Relaxed structures: Pm-3m TiRu(110) on Fd-3m Ca2Nb2O7(110)

6 cells of TiRu(110) on 1 of Ca2Nb2O7(110), with [1-12] along [1-10]; the film is strained by −1.9% and −1.9% in the plane and +1.5% along its normal. The learned potential PET-MAD placed the film on the substrate, for up to three pairs of terminations. DFT then relaxed up to 6 Å on each side of the interface, with the rest of the substrate held and the rest of the film rigid, and the same atoms of each slab alone.

The interface (20 Ca, 20 Nb, 70 O, 36 Ru and 36 Ti atoms), relaxed in r2SCAN+rVV10:
182
Lattice="7.3645 0 0 0 10.415 0 0 0 44.8" pbc="T T F"
O 1.492 2.868 6.747
O 5.863 2.868 6.755
Nb 7.36 3.786 7.247
Ca 3.673 4.006 7.303
O 1.39 5.416 7.516
O 5.986 5.421 7.516
O 3.684 6.147 8.704
Ca 1.875 1.319 8.955
Ca 5.483 1.318 8.958
O 3.678 2.783 9.025
O 0 7.291 8.979
O 3.681 10.117 9.015
O 0.001 3.284 9.057
Nb 1.745 6.417 9.071
Nb 5.614 6.416 9.073
O 7.363 0.307 9.225
O 2.253 7.931 10.227
O 5.115 7.932 10.23
O 1.471 5.232 10.464
O 5.891 5.231 10.464
Nb 3.682 9.238 10.609
Ca 0.001 9.172 10.766
Nb 0 3.808 10.947
Ca 3.682 3.805 10.989
O 2.259 0.065 11.284
O 5.102 0.066 11.287
O 1.462 2.675 11.259
O 5.9 2.676 11.257
O 0 0.596 12.691
Nb 1.841 1.302 12.691
Nb 5.523 1.302 12.691
O 3.682 2.008 12.691
O 0 4.612 12.691
O 3.682 5.207 12.691
Ca 1.841 6.509 12.691
Ca 5.523 6.509 12.691
O 0 7.811 12.691
O 3.682 8.407 12.691
O 2.262 0 14.111
O 5.102 0 14.111
O 1.42 2.604 14.111
O 5.945 2.604 14.111
Nb 0 3.906 14.532
Ca 3.682 3.906 14.532
Ca 0 9.113 14.532
Nb 3.682 9.113 14.532
O 1.42 5.207 14.954
O 5.945 5.207 14.954
O 2.262 7.811 14.954
O 5.102 7.811 14.954
O 0 0 16.374
Ca 1.841 1.302 16.374
Ca 5.523 1.302 16.374
O 3.682 2.604 16.374
O 0 3.2 16.374
O 3.682 5.803 16.374
Nb 1.841 6.509 16.374
Nb 5.523 6.509 16.374
O 0 7.215 16.374
O 3.682 9.819 16.374
O 1.42 5.207 17.793
O 5.945 5.207 17.793
O 2.262 7.811 17.793
O 5.102 7.811 17.793
Nb 0 3.906 18.215
Ca 3.682 3.906 18.215
Ca 0 9.113 18.215
Nb 3.682 9.113 18.215
O 2.262 0 18.636
O 5.102 0 18.636
O 1.42 2.604 18.636
O 5.945 2.604 18.636
Ca 1.84 6.602 19.943
O 0.04 0.592 20.044
Nb 1.905 1.262 20.016
O 3.715 1.995 20.005
O 3.673 5.308 19.99
Nb 5.565 1.214 20.12
O 0.002 4.755 20.076
Ca 5.408 6.742 20.053
O -0.001 7.889 20.114
O 3.607 8.473 20.08
O 1.522 2.72 21.372
O 5.959 2.673 21.377
O 2.225 0.035 21.488
Ca 3.884 3.779 21.534
O 5.233 10.365 21.513
Nb 0.112 3.933 21.812
Ca 0.079 9.197 21.878
Nb 3.608 9.055 22.213
O 4.858 7.587 22.351
O 1.192 5.158 22.725
O 2.055 8.078 22.799
O 5.9 5.078 22.903
Ca 2.03 1.403 23.405
O 3.794 2.662 23.37
O 0.063 2.877 23.601
O 3.835 10.044 23.712
Ca 5.553 1.293 23.773
O 6.948 7.965 23.819
Nb 5.554 6.708 24.055
O 0.364 0.095 24.267
Nb 1.311 7.234 24.538
Nb 7.279 4.551 24.583
Ca 3.482 4.168 24.79
O 3.63 6.788 24.764
O 1.574 5.324 25.199
O 5.538 4.926 25.424
O 2.132 1.662 25.74
O 5.116 2.212 25.875
Ti 0.887 0.126 25.975
Ti 3.649 7.146 26.677
Ru 1.253 8.014 26.931
Ti 3.578 1.785 26.975
Ti 6.021 3.548 27.015
Ru 6.079 6.227 27.016
Ti 6.158 8.816 27.019
Ti 1.181 5.383 27.121
Ru 6.131 0.886 27.212
Ru 1.091 2.834 27.187
Ru 3.701 9.608 27.174
Ru 3.607 4.57 27.461
Ti 2.421 8.877 29.134
Ti 4.879 0.161 29.216
Ti 7.355 1.863 29.168
Ti 7.349 7.139 29.241
Ru 4.899 7.961 29.236
Ru 2.431 1.04 29.294
Ru 4.886 2.746 29.314
Ti 2.407 3.612 29.276
Ru 7.3 4.522 29.288
Ti 4.88 5.407 29.282
Ru 2.395 6.316 29.299
Ru 7.35 9.681 29.253
Ti 1.196 0.16 31.415
Ti 3.65 1.89 31.438
Ti 6.11 3.628 31.431
Ti 1.197 5.384 31.433
Ti 3.642 7.135 31.428
Ti 6.109 8.859 31.415
Ru 3.652 9.705 31.448
Ru 6.113 1.029 31.463
Ru 1.188 2.769 31.472
Ru 3.649 4.517 31.477
Ru 6.107 6.255 31.462
Ru 1.195 7.988 31.465
Ti 4.876 0.168 33.645
Ru 2.423 1.036 33.619
Ti 7.331 1.904 33.645
Ru 4.878 2.772 33.619
Ti 2.421 3.64 33.645
Ru 7.332 4.507 33.619
Ti 4.876 5.375 33.645
Ru 2.423 6.243 33.619
Ti 7.331 7.111 33.645
Ru 4.878 7.979 33.619
Ti 2.421 8.847 33.645
Ru 7.332 9.715 33.619
Ru 6.107 1.036 35.811
Ru 1.197 2.772 35.811
Ru 3.652 4.508 35.811
Ru 6.107 6.244 35.811
Ru 1.197 7.979 35.811
Ru 3.652 9.715 35.811
Ti 1.199 0.172 35.877
Ti 3.654 1.908 35.877
Ti 6.109 3.643 35.877
Ti 1.199 5.379 35.877
Ti 3.654 7.115 35.877
Ti 6.109 8.851 35.877
Ru 2.426 1.034 37.875
Ru 4.88 2.77 37.875
Ru 7.335 4.506 37.875
Ru 2.426 6.242 37.875
Ru 4.88 7.978 37.875
Ru 7.335 9.713 37.875
Ti 4.882 0.171 38.053
Ti 7.337 1.907 38.053
Ti 2.427 3.642 38.053
Ti 4.882 5.378 38.053
Ti 7.337 7.114 38.053
Ti 2.427 8.85 38.053

The strained slab of Pm-3m TiRu(110) alone (36 Ru and 36 Ti atoms), relaxed in r2SCAN+rVV10:
72
Lattice="7.3645 0 0 0 10.415 0 0 0 25.6" pbc="T T F"
Ti 0.934 0.034 7.261
Ti 3.389 1.77 7.261
Ti 5.843 3.506 7.261
Ti 0.934 5.242 7.261
Ti 3.389 6.977 7.261
Ti 5.843 8.713 7.261
Ru 5.843 0.902 7.466
Ru 0.933 2.638 7.466
Ru 3.388 4.374 7.466
Ru 5.843 6.11 7.466
Ru 0.933 7.846 7.466
Ru 3.388 9.581 7.466
Ti 4.616 0.034 9.477
Ru 2.161 0.902 9.532
Ti 7.071 1.77 9.477
Ru 4.616 2.638 9.532
Ti 2.161 3.506 9.477
Ru 7.071 4.374 9.532
Ti 4.616 5.242 9.477
Ru 2.161 6.11 9.532
Ti 7.071 6.978 9.477
Ru 4.616 7.845 9.532
Ti 2.161 8.714 9.477
Ru 7.071 9.581 9.532
Ti 0.933 0.034 11.692
Ru 5.843 0.902 11.712
Ti 3.388 1.77 11.692
Ru 0.933 2.638 11.712
Ti 5.843 3.506 11.692
Ru 3.388 4.374 11.712
Ti 0.933 5.242 11.692
Ru 5.843 6.11 11.712
Ti 3.388 6.978 11.692
Ru 0.933 7.845 11.712
Ti 5.843 8.714 11.692
Ru 3.388 9.581 11.712
Ti 4.614 0.034 13.896
Ru 2.161 0.902 13.87
Ti 7.069 1.77 13.896
Ru 4.616 2.638 13.87
Ti 2.16 3.506 13.896
Ru 7.071 4.374 13.87
Ti 4.614 5.242 13.896
Ru 2.161 6.11 13.87
Ti 7.069 6.977 13.896
Ru 4.616 7.845 13.87
Ti 2.16 8.713 13.896
Ru 7.071 9.581 13.87
Ti 0.938 0.038 16.128
Ru 5.845 0.902 16.062
Ti 3.393 1.774 16.128
Ru 0.936 2.638 16.062
Ti 5.847 3.51 16.128
Ru 3.391 4.374 16.062
Ti 0.938 5.246 16.128
Ru 5.845 6.11 16.062
Ti 3.393 6.981 16.128
Ru 0.936 7.846 16.062
Ti 5.847 8.717 16.128
Ru 3.391 9.581 16.062
Ru 2.164 0.901 18.127
Ru 4.619 2.636 18.127
Ru 7.074 4.372 18.127
Ru 2.164 6.108 18.127
Ru 4.619 7.844 18.127
Ru 7.074 9.58 18.127
Ti 4.62 0.037 18.305
Ti 7.075 1.773 18.305
Ti 2.165 3.509 18.305
Ti 4.62 5.244 18.305
Ti 7.075 6.98 18.305
Ti 2.165 8.716 18.305
